Relaxed surfaces of Ca3Bi2O (Cmcm)

Miller indices refer to the conventional cell with roughly a = 3.8 Å, b = 24.6 Å, c = 7.1 Å. A slab's termination, or an adsorbate's site, needn't be the most stable one. Unless it was free, the lattice is the bulk crystal's, which may come from another functional.

A (151) slab (24 Bi, 36 Ca and 12 O atoms), relaxed in r2SCAN+rVV10:
72
Lattice="7.9368 0 0 -3.6381 14.6614 0 0 0 31.3885" pbc="T T F"
Ca -1.933 8.06 7.632
Bi 6.641 4.995 8.334
Bi 1.234 13.775 8.508
Ca 0.865 10.689 8.6
Ca 7.092 1.704 8.821
O -0.325 8.847 8.788
O 0.582 0.176 9.047
Ca 1.138 7.22 9.004
Bi 3.666 9.366 9.178
Ca 4.321 12.808 9.485
Bi 1.754 3.99 9.624
Ca 2.477 0.831 9.689
Ca 4.263 6.364 10.374
Bi 4.779 3.106 10.994
Ca -1.302 9.044 11.012
Bi -0.336 12.347 11.034
Ca -0.658 5.479 11.564
O 3.597 12.924 11.608
Ca 2.083 14.498 11.61
O 5.791 7.092 11.704
Bi 1.735 7.697 12.23
Bi 0.208 2.229 12.266
Ca 2.793 10.951 12.293
Ca -2.762 13.655 12.893
Ca 2.583 4.624 12.972
Bi 3.291 1.423 13.532
Ca 4.993 7.304 13.783
Bi -2.078 10.563 13.89
Ca 5.693 3.763 14.27
O 4.157 5.289 14.329
O 1.883 11.228 14.342
Ca 0.358 12.771 14.4
Bi 0.228 6.033 14.697
Bi 6.412 0.477 14.877
Ca 0.983 9.265 14.986
Ca 0.873 2.778 15.664
Ca 3.426 11.883 15.724
Ca 3.316 5.397 16.402
Bi -2.113 14.184 16.512
Bi 4.071 8.628 16.692
Ca 3.941 1.891 16.988
O 2.415 3.434 17.046
O 0.142 9.372 17.059
Ca -1.394 10.898 17.118
Bi 6.377 4.098 17.498
Ca -0.694 7.357 17.606
Bi 1.007 13.238 17.857
Ca 1.716 10.038 18.417
Ca 7.061 1.007 18.496
Ca 1.506 3.711 19.096
Bi 4.091 12.433 19.123
Bi 2.564 6.965 19.159
O -1.492 7.569 19.684
Ca 2.216 0.163 19.779
O 0.702 1.738 19.78
Ca 4.957 9.183 19.824
Bi 4.634 2.314 20.355
Ca 5.6 5.617 20.376
Bi -0.481 11.556 20.395
Ca 0.036 8.298 21.014
Ca 1.822 13.83 21.7
Bi 2.545 10.671 21.765
Ca -0.022 1.853 21.904
Bi 0.632 5.296 22.211
O 3.717 14.485 22.342
Ca 3.161 7.441 22.384
O 4.624 5.814 22.6
Ca -2.794 12.957 22.568
Ca 3.434 3.972 22.788
Bi 3.065 0.886 22.88
Bi -2.342 9.666 23.054
Ca 6.231 6.602 23.756

A (133) slab (24 Bi, 36 Ca and 12 O atoms), relaxed in r2SCAN+rVV10:
72
Lattice="13.1214 0 0 4.6803 12.5276 0 0 0 26.011" pbc="T T F"
Ca 5.667 3.387 7.706
Bi 2.627 5.079 7.675
O 7.803 3.893 7.813
Ca 14.447 10.835 7.839
Bi 7.098 0.253 7.882
Ca 3.787 7.859 7.971
Ca 9.529 2.784 8.172
Bi 12.139 0.229 8.484
Bi 8.302 8.456 8.682
O 15.214 9.043 8.737
Ca 6.496 11.039 8.707
Ca 7.492 5.431 9.296
Bi 4.429 0.342 9.509
Ca 1.513 2.741 9.462
Ca 13.849 7.327 9.549
Ca 10.978 10.083 9.455
Bi 11.845 4.587 9.746
O 5.778 4.06 9.771
Bi 5.712 8.004 10.529
O 12.157 8.553 10.466
Ca 16.269 10.102 10.52
Ca 4.03 4.951 10.732
Bi 13.611 12.358 10.701
Ca 6.711 2.426 10.754
O 2.413 3.434 11.34
Ca 10.541 7.185 11.353
Ca 11.607 1.902 11.542
Ca 8.15 9.885 11.643
Bi 5.73 12.213 11.623
Bi 9.3 4.197 11.695
Ca 13.066 9.429 12.256
Ca 3.404 1.862 12.428
Bi 15.658 7.437 12.364
Bi 10.829 11.924 12.387
Ca 13.95 4.44 12.577
O 9.073 8.247 12.709
O 12.489 2.875 13.302
Ca 7.613 6.683 13.434
Bi 5.904 3.685 13.647
Ca 5.037 9.261 13.583
Bi 15.414 11.726 13.624
Ca 8.496 1.694 13.755
Bi 12.262 6.926 14.316
Ca 13.413 1.238 14.368
Bi 7.391 11.437 14.389
Ca 9.956 9.221 14.469
Ca 11.022 3.938 14.658
O 6.028 7.689 14.671
Ca 4.411 6.172 15.279
Ca 14.852 8.697 15.257
Bi 12.632 11.292 15.31
Ca 5.293 1.02 15.491
O 9.406 2.569 15.545
Bi 2.729 3.119 15.482
O 2.663 7.063 16.24
Bi 9.717 6.535 16.265
Ca 7.714 3.795 16.462
Ca 6.928 8.381 16.549
Bi 17.134 10.78 16.502
Ca 10.585 1.039 16.556
Ca 14.07 5.692 16.715
Ca 1.945 0.083 17.304
O 6.348 2.079 17.274
Bi 13.261 2.667 17.329
Bi 9.423 10.894 17.527
Ca 12.033 8.338 17.839
Ca 4.654 3.264 18.04
Bi 14.464 10.87 18.129
Ca 7.116 0.287 18.172
O 13.76 7.23 18.198
Bi 5.814 6.043 18.336
Ca 15.896 7.736 18.305

A (190) slab (20 Bi, 30 Ca and 10 O atoms), relaxed in r2SCAN+rVV10:
60
Lattice="7.0247 0 0 0 20.6033 0 0 0 27.4495" pbc="T T F"
Ca 5.268 9.325 7.675
Bi 1.756 9.268 7.973
O 5.268 11.368 8.058
Ca 3.584 12.318 8.887
Ca 6.953 12.318 8.887
Bi 1.756 15.089 9.225
Bi 5.268 15.108 9.26
Ca 5.268 6.14 9.678
Bi 1.756 6.487 9.75
O 5.268 8.313 9.659
Ca 0.013 17.746 10.093
Ca 3.499 17.746 10.093
Ca 3.534 9.134 10.756
Ca 7.003 9.134 10.756
Bi 5.268 20.343 10.814
O 1.756 18.57 11.085
Ca 1.756 0.151 11.319
O 5.268 5.186 11.642
Bi 5.268 11.747 11.849
Bi 1.756 11.824 11.873
Ca 5.268 2.921 12.013
Ca 0.028 14.736 12.242
Ca 3.484 14.736 12.242
Bi 1.756 3.217 12.328
Ca 0.002 5.983 12.721
Ca 3.51 5.983 12.721
Bi 5.268 17.656 12.876
O 1.756 15.567 13.313
Ca 1.756 17.793 13.25
Bi 5.268 8.883 13.695
Bi 1.756 9.002 13.754
O 5.268 2.318 14.137
Ca 5.268 0.091 14.199
Bi 1.756 0.228 14.573
Ca 3.515 11.901 14.729
Ca 7.022 11.901 14.729
Bi 5.268 14.667 15.122
Ca 3.54 3.149 15.208
Ca 6.996 3.149 15.208
Ca 1.756 14.964 15.436
Bi 1.756 6.137 15.6
Bi 5.268 6.061 15.576
O 1.756 12.699 15.807
Ca 5.268 17.733 16.13
O 5.268 19.918 16.365
Bi 1.756 18.145 16.635
Ca 0.021 8.751 16.694
Ca 3.491 8.751 16.694
Ca 3.525 0.138 17.356
Ca 7.012 0.138 17.356
Bi 5.268 11.397 17.7
O 1.756 9.572 17.79
Ca 1.756 11.744 17.771
Bi 1.756 2.776 18.19
Bi 5.268 2.795 18.225
Ca 0.072 5.566 18.563
Ca 3.44 5.566 18.563
O 1.756 6.516 19.391
Bi 5.268 8.617 19.476
Ca 1.756 8.56 19.774

A (111) slab (16 Bi, 24 Ca and 8 O atoms), relaxed in r2SCAN+rVV10:
48
Lattice="7.9368 0 0 0.8597 12.2806 0 0 0 28.5786" pbc="T T F"
Ca 6.23 10.259 7.63
Bi 4.085 8.041 8.259
O 7.836 9.129 8.281
Ca 1.701 10.088 8.785
Bi 3.266 0.352 8.856
Ca 7.194 7.54 9.639
Ca 0.886 2.592 9.675
Ca 3.668 5.336 9.694
Bi 6.417 0.158 9.953
O 2.458 3.764 10.631
Bi 6.512 4.515 10.825
Ca 4.866 9.984 10.852
Ca 4.048 2.341 11.253
Bi 2.414 7.799 11.345
O 6.411 8.598 11.464
Bi 2.474 12.236 11.652
Ca 7.961 9.87 12.251
Ca 1.524 4.753 12.501
Ca 7.063 2.064 12.935
Ca 5.623 7.074 12.909
Bi 5.573 11.92 13.61
O 0.663 3.238 13.918
Bi 4.584 4.036 14.133
Ca 3.166 9.583 14.062
Bi 0.773 7.374 14.445
Ca 2.192 1.827 14.516
O 4.694 8.172 14.661
Bi 8.581 11.77 14.968
Ca 6.232 9.346 15.643
Ca 7.671 4.336 15.67
Ca 3.833 6.657 16.078
Ca 5.333 1.54 16.328
Bi 3.743 11.454 16.927
O 6.883 2.812 17.115
Bi 2.943 3.611 17.234
Ca 1.31 9.069 17.326
Ca 0.491 1.426 17.726
Bi 6.783 6.895 17.754
O 2.899 7.646 17.948
Bi 6.877 11.252 18.625
Ca 6.101 3.87 18.94
Ca 1.69 6.074 18.885
Ca 4.472 8.818 18.904
Bi 2.091 11.058 19.722
Ca 3.656 1.322 19.793
O 5.458 2.281 20.298
Bi 1.273 3.369 20.32
Ca 7.065 1.151 20.948

A (152) slab (20 Bi, 30 Ca and 10 O atoms), relaxed in r2SCAN+rVV10:
60
Lattice="10.1948 0 0 -3.5016 13.7345 0 0 0 26.3488" pbc="T T F"
Ca 1.772 7.263 7.647
Ca 4.458 2.383 7.75
O 4.985 0.4 8.208
Bi 7.144 4.016 8.566
Bi 1.882 4.105 8.614
Bi -0.664 9.086 8.57
Ca 0.643 12.219 8.781
O 3.251 7.846 9.035
Bi 5.633 12.449 9.04
Ca 4.694 9.488 9.119
Ca 6.802 0.822 9.332
Ca 4.445 6.044 9.625
Ca -0.88 6.082 9.728
Ca 1.414 0.941 9.883
O -0.812 12.921 10.3
Bi 6.892 8.009 10.793
Bi 8.972 2.897 10.916
Ca 1.708 8.408 10.943
Ca -2.064 11.115 10.929
Bi 4.027 2.918 10.984
Bi 3.161 11.582 11.025
O 0.377 6.675 11.455
Ca 1.58 4.956 11.931
Ca 6.661 4.935 12.002
Ca 0.489 13.49 11.981
Ca 5.629 13.449 12.178
O 6.833 11.711 12.674
Bi 4.181 6.92 12.88
Bi 6.54 1.784 13.115
Ca -0.987 7.296 13.136
Bi 1.492 1.754 13.234
Ca 5.517 9.977 13.213
Bi 0.349 10.353 13.469
O 7.892 5.561 13.674
Ca 9.096 3.823 14.171
Ca -2.131 12.337 14.347
Ca 4.041 3.782 14.367
Ca 2.95 12.317 14.417
O 4.153 10.598 14.894
Bi 1.369 5.691 15.323
Bi 4.005 0.621 15.365
Bi 9.255 0.641 15.433
Ca 6.594 6.158 15.42
Ca 2.822 8.864 15.406
Bi -2.362 9.263 15.556
O 5.342 4.352 16.048
Ca 6.618 2.597 16.466
Ca 5.41 11.191 16.621
Ca 0.086 11.229 16.724
Ca 1.23 2.716 17.017
Ca -0.164 7.785 17.23
Bi -1.103 4.823 17.309
O 1.279 9.427 17.314
Ca 3.887 5.053 17.567
Bi 2.648 13.168 17.735
Bi 5.194 8.187 17.779
Bi -2.614 13.256 17.782
O 3.047 3.138 18.141
Ca 3.574 1.156 18.599
Ca 2.758 10.01 18.701

A (171) slab (20 Bi, 30 Ca and 10 O atoms), relaxed in r2SCAN+rVV10:
60
Lattice="7.9368 0 0 -1.9186 16.7063 0 0 0 26.8149" pbc="T T F"
Bi 4.421 2.542 7.643
Ca 3.404 16.275 7.797
Bi 4.16 13.098 7.957
O 5.52 7.98 8.326
Ca 4.539 9.895 8.321
Ca 5.368 5.783 8.397
Bi -0.869 11.874 9.002
Ca -1.513 15.184 9.114
Ca 7.456 2.095 9.229
O 4.903 16.695 9.303
Ca -0.576 8.495 9.351
Bi 2.864 0.562 9.674
Bi 0.461 5.259 9.739
Ca 1.631 13.843 10.113
O 4.392 5.685 10.358
Bi 2.034 10.443 10.434
Ca 3.535 3.641 10.646
Ca 2.926 7.243 10.64
Ca 4.584 12.777 11.268
Ca 3.909 16.355 11.354
O 3.038 14.294 11.688
Ca 5.975 6.083 11.804
Bi 5.264 9.387 11.784
Bi 6.619 2.776 12.319
Bi -0.97 14.922 12.392
Ca -0.144 11.735 12.551
O 2.712 3.49 12.754
Bi 0.453 8.42 12.829
Ca 1.19 5.006 12.995
Ca 1.903 1.423 13.053
Ca 2.91 10.672 13.82
Ca 2.197 14.255 13.762
Bi 3.647 7.258 13.986
O 1.387 12.188 14.06
Ca 4.244 3.943 14.264
Bi 5.07 0.756 14.423
Bi 5.417 12.902 14.495
Bi 6.772 6.291 15.031
Ca 6.061 9.595 15.011
O 1.062 1.384 15.127
Ca 7.453 2.901 15.547
Ca -1.728 16.03 15.46
Ca 1.174 8.435 16.175
Ca 0.565 12.037 16.169
Bi 2.066 5.235 16.381
O -0.292 9.993 16.456
Ca 2.468 1.835 16.702
Bi 3.638 10.419 17.076
Bi 1.235 15.116 17.141
Ca 4.675 7.183 17.464
O 5.215 15.689 17.512
Ca 4.58 13.583 17.586
Ca 5.613 0.494 17.701
Bi 4.968 3.804 17.813
Ca 6.669 9.895 18.418
Ca -0.439 5.783 18.494
O 6.516 7.698 18.489
Bi -0.06 2.58 18.858
Ca -1.223 16.109 19.018
Bi -0.321 13.136 19.171
